Relaxed structures: In0.4375Ga0.5625As0.625Sb0.375/In0.1875Al0.8125As0.5625Sb0.4375 on InP(001)

Each layer is strained to the substrate's lattice, and an alloy is one quasirandom cell.

A superlattice of the two layers (Al20As26Ga12In16Sb22), relaxed in r2SCAN:
96
Lattice="8.3226 0 0 0 8.3226 0 0 0 36.4319" pbc="T T T"
In 4.097 0.032 0.736
In 0.093 0.125 0.737
Ga 4.184 4.111 0.675
In 8.291 4.057 0.678
Sb 2.191 4.071 2.311
As 2.115 0.135 2.399
Sb 6.239 0.076 2.44
Sb 6.12 4.071 2.36
Ga 2.208 2.025 3.936
In 2.182 6.339 3.897
Ga 6.087 2.099 4.034
In 6.125 6.206 4.08
Sb 0.007 2.127 5.375
As 4.129 2.05 5.509
Sb 0.054 6.179 5.612
As 4.092 6.279 5.687
Ga 4.084 4.121 6.92
Ga 4.159 0.047 7.027
Ga 0.115 4.075 7.067
In 8.284 0.071 7.199
As 2.133 4.045 8.414
As 2.211 0.108 8.506
Sb 6.228 4.15 8.474
As 6.081 0.013 8.6
Ga 2.138 2.097 9.897
In 2.118 6.216 9.895
Ga 6.191 2.017 9.996
Ga 6.186 6.311 10.003
As 0.036 2.045 11.225
As 4.132 2.143 11.344
As 8.253 6.305 11.349
As 4.217 6.18 11.458
Ga 4.164 4.119 12.763
In 8.315 4.132 12.798
In 4.107 0.044 12.912
In 0.101 0.064 12.95
Sb 2.206 4.107 14.446
Sb 6.113 4.059 14.439
As 2.134 0.105 14.603
Sb 6.238 0.086 14.627
Ga 2.217 2.053 16.073
In 2.224 6.316 16.113
Ga 6.113 2.141 16.173
In 6.099 6.167 16.183
Sb 0.021 2.207 17.523
As 4.15 2.09 17.649
Sb 0.017 6.131 17.727
As 4.148 6.259 17.892
Al 4.24 0.076 19.128
Al 4.146 4.111 19.124
In 8.221 0.068 19.225
Al 0.028 4.105 19.319
As 6.194 4.109 20.547
As 2.137 4.102 20.602
As 6.105 0.065 20.731
Sb 2.177 0.05 20.754
Al 6.181 6.194 21.904
Al 2.133 6.084 22.046
Al 6.252 2.154 22.077
Al 2.032 2.238 22.193
As 8.276 2.275 23.491
Sb 8.273 6.11 23.474
Sb 4.208 6.162 23.635
Sb 4.175 2.15 23.709
In 8.287 0.118 24.943
Al 4.191 8.294 25.142
Al 8.28 4.085 25.164
Al 4.188 4.179 25.344
As 2.033 4.206 26.558
As 6.28 4.117 26.652
Sb 2.096 8.243 26.669
Sb 6.222 0.024 26.772
Al 1.976 6.078 28.129
Al 6.341 6.077 28.11
In 2.108 2.186 28.233
Al 6.241 2.228 28.222
As 8.221 2.216 29.638
As 8.307 6.063 29.552
Sb 4.175 6.174 29.624
As 4.29 2.165 29.718
Al 4.292 0.1 31.038
In 8.24 8.281 30.962
Al 8.292 4.16 31.103
Al 4.196 4.079 31.231
As 2.039 4.116 32.481
Sb 2.164 0.018 32.556
As 6.183 0.012 32.582
As 6.288 4.156 32.567
Al 6.339 2.085 33.95
Al 2.097 6.095 33.924
Al 6.224 6.245 33.907
Al 1.963 2.199 34.014
As 8.302 2.078 35.414
Sb 4.165 2.157 35.436
Sb 4.16 6.148 35.525
Sb 0.003 6.263 35.469
